Relaxed structures from a DFT study of an N vacancy near the interface of SiO2 on Si3N4

They can include metastable forms and reference structures, such as a clean host or a free molecule. Learned potentials proposed many of the starting structures, and made any amorphous part.

A periodic cell (H22N161O150Si194, net moment 1 μB), relaxed in HSE06:
527
Lattice="11.3 11.3 0 -11.3 11.3 0 0.0291 0.0511 25.4063" pbc="T T T"
O -4.998 10.149 0.14
O 6.303 10.15 0.146
Si -4.435 8.628 0.242
Si 6.866 8.63 0.247
Si -8.085 9.733 0.308
Si 3.215 9.732 0.316
O -0.805 10.589 0.33
O 10.494 10.591 0.327
O -2.284 5.896 0.362
N 1.794 6.48 0.358
N -0.583 7.874 0.441
O -2.275 17.189 0.355
N 1.792 17.776 0.354
N -0.583 19.173 0.438
Si -1.664 2.26 0.7
Si -1.667 13.561 0.701
O 5.004 5.924 0.79
N -7.107 8.372 0.812
N 4.194 8.372 0.82
O 4.996 17.225 0.792
N 1.677 9.272 0.888
N 1.677 20.571 0.88
O -0.216 2.958 0.954
O -0.221 14.26 0.958
Si 1.155 2.036 1.069
N -7.522 11.149 1.089
N 3.778 11.149 1.095
Si 1.149 13.336 1.064
Si -5.163 16.102 1.08
Si 6.129 16.103 1.083
N -2.999 3.102 1.295
Si 3.484 3.843 1.335
Si -5.791 10.915 1.285
Si 5.51 10.916 1.29
N -3.002 14.403 1.299
Si 3.48 15.14 1.329
Si -1.289 6.619 1.412
Si -1.29 17.918 1.411
N -5.03 12.341 1.624
N 6.269 12.343 1.625
O -8.742 13.856 1.687
O 2.555 13.851 1.677
N -6.205 14.819 1.725
N 5.09 14.819 1.726
N -4.674 7.968 1.828
N 6.627 7.969 1.834
N -2.034 12.18 1.83
N 9.267 12.18 1.833
Si -0.678 11.135 1.886
Si 10.623 11.135 1.884
N -0.091 5.518 2.012
Si 1.529 6.144 1.98
N -0.095 16.816 2.014
Si 1.525 17.44 1.975
Si -3.524 12.903 2.081
Si 7.777 12.904 2.079
N 0.679 0.891 2.219
N 0.679 12.19 2.216
N 2.721 4.975 2.347
N 2.716 16.269 2.342
N -4.187 5.289 2.428
Si -6.268 8.422 2.374
Si 5.034 8.424 2.383
N -4.186 16.59 2.431
Si 1.306 9.201 2.584
Si 1.305 20.5 2.576
Si -5.78 13.462 2.724
Si 5.52 13.464 2.725
Si -3.263 3.901 2.804
N -6.096 10.061 2.8
N 5.206 10.063 2.806
Si -3.265 15.2 2.808
N -2.15 7.111 2.898
H -1.026 9.063 2.947
N -0.315 9.78 2.859
Si -7.543 11.026 2.884
Si 3.757 11.027 2.889
N -2.151 18.412 2.899
H -1.027 20.362 2.94
N -0.316 21.079 2.855
Si -3.905 6.928 2.951
Si -3.906 18.229 2.959
N 1.479 7.552 3.09
N 1.474 18.851 3.082
N -4.224 13.851 3.416
N 7.077 13.855 3.413
Si -0.317 4.624 3.462
H 3.619 6.908 3.49
N -8.916 10.191 3.511
N 2.386 10.19 3.52
Si -0.322 15.925 3.466
H 3.619 18.196 3.468
N -6.992 12.572 3.632
N 4.307 12.573 3.634
N 0.879 3.43 3.746
N -1.807 3.852 3.738
N -6.898 7.491 3.686
N 4.406 7.499 3.703
N 0.872 14.727 3.744
N -1.814 15.157 3.748
Si 0.711 1.698 3.831
Si 0.708 12.996 3.83
Si 2.377 15.54 3.85
Si 2.383 4.244 3.854
H -1.568 1.879 4.102
H -1.57 13.18 4.112
N -0.835 12.58 4.45
N -0.832 1.287 4.451
Si -1.646 6.719 4.533
Si -1.65 18.024 4.537
N -0.138 6.003 4.648
N -4.479 7.38 4.575
N 6.824 7.391 4.586
N -0.144 17.303 4.65
N 2.416 5.669 4.74
Si 1.347 6.922 4.734
N 2.408 16.967 4.731
Si 1.341 18.222 4.726
N -9.337 12.445 4.904
N 1.959 12.443 4.905
N 3.438 3.529 4.996
N 3.427 14.825 4.995
N -2.865 5.555 5.109
Si -9.405 10.72 5.098
Si 1.896 10.72 5.107
Si -7.772 13.165 5.105
Si 3.523 13.162 5.106
N -2.871 16.867 5.118
Si -6.061 7.206 5.155
Si 5.246 7.217 5.173
H -3.889 13.766 5.204
H 7.412 13.766 5.198
Si -2.272 4.021 5.454
Si -2.281 15.331 5.462
N 0.33 10.409 5.679
N 0.327 21.715 5.672
N -2.041 7.778 5.843
Si -1.015 11.603 5.779
Si 10.285 11.611 5.78
Si -3.519 6.848 5.916
Si -3.518 18.162 5.931
N -2.038 19.087 5.85
Si 3.318 4.992 5.963
N 4.874 5.674 6.031
N -3.246 14.02 5.963
N 8.06 14.01 5.957
Si 3.304 16.289 5.959
N 4.863 16.965 6.013
N 1.87 7.697 6.222
N -8.227 10.14 6.235
N 1.858 18.997 6.213
N 3.074 10.148 6.25
N -2.38 10.677 6.27
N 8.919 10.687 6.275
H -0.455 5.009 6.354
H -5.745 10.668 6.411
H 5.553 10.666 6.449
H -0.468 16.315 6.375
N -6.238 8.273 6.55
N -1.122 4.304 6.644
N 5.069 8.281 6.575
N -7.118 12.833 6.681
N 4.178 12.831 6.681
N -1.14 15.613 6.66
Si -7.945 8.521 6.796
Si 3.36 8.53 6.807
Si -2.011 9.081 6.892
Si -2.005 20.391 6.899
Si -7.015 11.129 6.963
Si 4.28 11.134 6.988
N -0.567 0.848 7.321
N -0.572 12.144 7.318
N 2.304 5.172 7.379
N -4.302 6.551 7.389
Si 0.349 10.633 7.387
N 2.278 16.466 7.369
Si -5.506 16.587 7.449
Si 5.791 16.569 7.422
N -4.295 17.869 7.412
Si 0.359 21.938 7.378
Si 7.468 13.791 7.548
Si -3.837 13.794 7.553
N 6.06 14.842 7.638
N -3.612 9.16 7.732
N 7.693 9.171 7.746
Si -3.322 10.895 7.742
Si 7.975 10.901 7.742
N -5.239 14.855 7.661
Si 1.833 18.089 7.739
Si 1.851 6.793 7.751
Si -4.976 8.13 7.845
Si 6.329 8.148 7.88
N -0.547 9.274 7.95
N -4.506 12.17 7.911
N 6.79 12.171 7.929
N -0.539 20.586 7.949
N -9.658 11.506 8.13
Si -6.617 13.845 8.086
Si 4.667 13.854 8.078
Si -1.037 3.793 8.231
N 1.621 11.5 8.159
Si -1.056 15.097 8.247
N 0.6 3.157 8.258
N 3.176 7.708 8.339
N 0.573 14.456 8.267
N 3.17 18.983 8.323
Si 0.548 1.494 8.402
Si 0.522 12.792 8.414
N -2.362 2.711 8.486
N -2.381 14.017 8.508
Si 1.97 4.064 8.629
Si 1.944 15.362 8.624
N -7.08 10.839 8.689
N 4.214 10.854 8.721
N 4.901 16.828 8.839
N 4.926 5.58 8.876
N 0.595 6.939 8.936
N -8.021 14.391 8.881
N 3.24 14.369 8.861
N 0.587 18.249 8.935
N -2.427 11.16 9.181
N 8.867 11.157 9.184
Si -5.635 11.663 9.23
Si 0.23 8.587 9.298
Si 5.657 11.699 9.257
Si 0.249 19.904 9.293
Si -8.698 10.968 9.421
Si 4.3 18.3 9.435
Si 4.311 7.054 9.464
N -5.679 8.129 9.457
N 5.632 8.198 9.513
Si 2.58 10.96 9.452
N -1.073 4.855 9.577
Si -1.907 12.76 9.582
Si 9.429 12.752 9.552
N -1.087 16.168 9.585
H -5.999 16.324 9.634
H 5.271 16.266 9.595
N -6.2 13.151 9.704
N 5.084 13.187 9.698
N 1.673 9.539 9.881
N 1.702 20.847 9.854
N -0.195 1.255 9.954
N -0.228 12.579 9.97
H -1.9 4.782 10.149
H -1.921 16.119 10.15
N 1.72 4.826 10.161
Si 0.255 5.73 10.196
N 1.703 16.126 10.161
Si 0.244 17.042 10.197
N -4.835 10.633 10.287
N 6.436 10.75 10.416
Si -7.724 13.599 10.413
Si 3.541 13.589 10.398
Si -3.253 11.166 10.67
Si 8.074 11.208 10.685
N -8.879 12.294 10.656
N 2.394 12.28 10.686
Si -5.421 9.12 10.834
N -0.42 8.644 10.881
Si 5.834 9.216 10.908
N -0.381 19.985 10.881
N 3.845 6.525 11.041
N -2.886 12.867 10.972
N 8.475 12.905 10.952
N 3.867 17.768 11.025
H -2.515 18.383 11.038
H -2.517 6.99 11.05
Si 2.939 5.03 11.345
Si 0.677 0.862 11.357
Si 0.618 12.167 11.377
Si 2.921 16.304 11.352
Si 1.13 9.204 11.471
Si 1.188 20.508 11.454
N -7.617 14.781 11.706
N 3.663 14.761 11.685
N -0.129 6.225 11.833
Si -1.341 7.498 11.766
N -0.138 17.556 11.83
Si -1.322 18.855 11.76
O -4.234 8.73 11.907
N -6.814 9.14 11.905
N 4.4 9.23 11.917
O 6.981 8.917 12.05
N -2.591 10.75 12.223
N 8.797 10.79 12.209
Si -7.527 7.608 12.307
Si 3.73 7.67 12.325
N -10.336 10.676 12.26
N 0.838 10.673 12.26
N 1.998 8.025 12.443
N 2.048 19.304 12.388
Si -2.237 12.466 12.481
Si 9.14 12.524 12.459
N -0.457 1.629 12.572
N -0.55 12.931 12.585
O 2.244 5.412 12.772
O 2.224 16.704 12.778
Si 1.142 6.585 12.941
O -5.7 16.052 12.937
Si 1.151 17.912 12.923
Si -3.847 9.918 12.994
N -5.202 11.041 13.022
O 5.647 15.93 12.958
Si 7.491 10.124 13.076
Si 4.585 14.693 13.184
N -1.702 8.111 13.321
Si -6.674 10.214 13.297
Si 4.466 10.325 13.346
O 5.443 13.32 13.27
Si -6.764 14.837 13.256
N -1.673 19.479 13.308
O -8.014 11.105 13.497
H -1.095 20.286 13.515
H -1.068 8.855 13.592
O 8.077 13.001 13.613
O -5.881 13.538 13.582
N -6.638 6.996 13.734
N 4.639 7.073 13.74
O 3.007 10.925 13.724
O -3.261 12.92 13.679
Si -9.576 10.743 13.779
Si 6.59 12.266 13.758
Si -5.296 5.89 13.912
O -3.861 6.704 13.891
Si 1.427 10.665 13.853
Si -4.795 12.426 13.949
Si -5.302 17.294 13.898
O -3.867 18.104 13.861
Si 0.146 1.894 14.127
Si 0.066 13.215 14.129
O 1.258 14.294 14.126
O 1.186 3.113 14.226
O 0.818 6.775 14.529
Si -2.907 7.896 14.514
O 0.832 18.188 14.5
Si -2.883 19.268 14.492
O 3.61 3.729 14.62
N -3.733 9.409 14.639
O -10.329 11.884 14.598
O 3.684 14.842 14.576
O 1.035 9.348 14.677
N 7.627 9.496 14.683
O 0.702 11.827 14.665
O 1.521 20.73 14.666
N -6.447 9.508 14.871
N 4.913 9.571 14.858
O -1.035 2.124 15.184
Si -6.775 7.88 15.217
Si 4.504 7.964 15.209
O -1.029 13.637 15.219
O 6.35 11.826 15.322
O 6.182 16.423 15.338
O -5.1 16.507 15.309
Si 2.256 3.3 15.439
Si 1.409 7.987 15.449
Si 2.287 14.49 15.373
Si 1.537 19.322 15.44
O -4.918 11.801 15.456
Si -5.02 10.161 15.615
Si 6.314 10.213 15.617
O 2.988 7.814 15.705
O 3.052 18.906 15.797
O -2.17 19.034 15.923
O -2.201 7.722 15.956
O 2.42 13.077 16.205
O -5.668 7.377 16.315
O 5.559 7.412 16.34
O -8.876 13.182 16.261
O 1.539 15.578 16.395
O 1.554 4.38 16.479
Si -4.982 5.948 16.715
Si -4.988 17.3 16.706
Si -1.048 1.964 16.784
O -0.815 5.764 16.844
Si -1.048 13.329 16.804
O -0.791 17.06 16.818
O 0.822 8.127 16.939
O 0.841 19.537 16.872
O -2.544 12.885 17.138
Si -2.017 6.763 17.241
O -5.162 9.941 17.226
O 6.178 10.01 17.223
O 8.758 12.841 17.161
Si -1.99 18.076 17.208
O 0.092 0.935 17.259
O -3.493 6.075 17.341
O 0.068 12.261 17.251
O -3.492 17.435 17.321
Si 0.218 4.654 17.405
Si 1.671 12.148 17.353
Si -9.602 12.189 17.377
Si 0.249 15.945 17.375
O -0.688 3.337 17.514
O 1.93 10.524 17.459
O -9.317 10.569 17.487
O -0.684 14.659 17.61
O -5.826 16.427 17.733
O 5.45 16.425 17.757
Si 1.207 9.201 18.106
Si 1.234 20.544 18.095
O -6.622 14.102 18.387
O 4.677 14.084 18.381
Si -3.324 13.084 18.527
Si 7.981 13.095 18.544
Si -5.463 10.763 18.597
Si 5.844 10.782 18.613
O -4.027 14.542 18.591
O 7.275 14.553 18.575
O -1.622 18.801 18.628
O -1.663 7.487 18.661
O -0.217 9.66 18.732
O 4.382 11.452 18.749
O -4.449 11.983 18.66
O 6.837 12.017 18.717
O 2.257 12.836 18.702
O -9.035 12.862 18.74
Si -5.495 15.215 18.732
Si 5.797 15.201 18.736
O -0.192 20.982 18.732
O -6.91 11.469 18.75
O 0.584 5.079 18.905
O 0.675 16.413 18.851
Si -7.469 12.942 19.135
Si 3.816 12.927 19.12
O 2.102 8.396 19.215
O 2.113 19.695 19.188
Si -1.337 8.82 19.546
Si -1.314 20.127 19.531
O -2.252 12.777 19.687
O 9.055 12.806 19.706
O -2.748 9.56 19.772
O 8.566 9.554 19.762
O -5.268 9.841 19.921
O 6.046 9.835 19.915
O 3.841 6.561 20.223
O -5.549 15.935 20.169
O 5.746 15.908 20.18
O 3.848 17.859 20.216
Si 0.74 4.96 20.503
Si 2.508 7.462 20.494
Si 0.756 16.268 20.46
Si 2.515 18.765 20.474
O 1.847 3.805 20.73
O -7.376 13.397 20.681
O 3.9 13.384 20.665
O 1.845 15.1 20.708
Si -3.938 9.837 20.849
Si 7.378 9.832 20.843
O 1.316 6.429 20.928
O 1.321 17.733 20.909
O -0.7 20.031 21.045
Si 4.847 5.608 21.086
O -0.712 8.731 21.055
Si 4.844 16.899 21.083
Si -2.33 12.281 21.223
Si 8.976 12.282 21.234
O -0.637 15.839 21.236
O -0.644 4.535 21.29
Si 3.139 3.235 21.514
O -3.636 11.321 21.482
O 7.675 11.314 21.479
Si 3.129 14.529 21.502
O -1.066 11.35 21.599
O 10.242 11.348 21.595
O 2.876 8.443 21.739
O 2.875 19.746 21.722
O 4.007 4.53 21.96
O -5.503 6.514 21.987
O 5.797 6.526 21.989
O -4.049 8.706 22.004
O 7.261 8.707 22.002
O -2.328 13.705 22.001
O 8.971 13.691 22.036
O 3.994 15.824 21.954
Si -0.471 9.946 22.133
Si -0.465 21.243 22.129
O 1.108 10.249 22.36
Si -1.256 14.858 22.419
O 1.112 21.548 22.36
Si -1.258 3.543 22.459
O -8.638 13.763 22.824
O 2.652 13.761 22.815
Si -4.493 7.399 22.876
Si 6.808 7.406 22.879
O -0.013 2.686 23.006
Si -9.117 9.199 22.964
Si 2.179 9.203 22.972
O -0.017 13.999 22.978
O -3.209 6.491 23.284
O -3.208 17.802 23.285
O -1.174 9.463 23.501
O -1.171 20.76 23.497
O -1.978 15.639 23.646
Si 1.408 2.946 23.687
O -1.982 4.325 23.682
Si 1.398 14.249 23.675
O 1.452 4.624 23.755
O 1.266 8.15 23.806
O 1.449 15.926 23.75
O 1.271 19.444 23.798
O 3.671 6.55 24.018
O 3.671 17.848 24.014
O -8.089 9.826 24.062
O 3.207 9.831 24.07
Si -2.967 5.364 24.436
N -5.193 7.787 24.392
N 6.107 7.793 24.395
Si -2.96 16.665 24.426
Si 2.535 5.511 24.593
Si 2.534 16.808 24.587
H -1.752 1.829 24.734
H -1.754 13.14 24.73
O 1.501 1.897 24.918
O 1.483 13.201 24.908
O -4.377 4.769 25.022
O -4.368 16.068 25.018
Si -6.597 7.168 25.137
Si 4.705 7.17 25.141
Si -1.345 9.271 25.091
Si -1.344 20.571 25.088
O 3.348 4.244 25.195
O 3.348 15.542 25.189
Si 1.072 7.997 25.396
O -2.862 8.886 25.355
O 8.439 8.886 25.357
Si 1.072 19.294 25.389
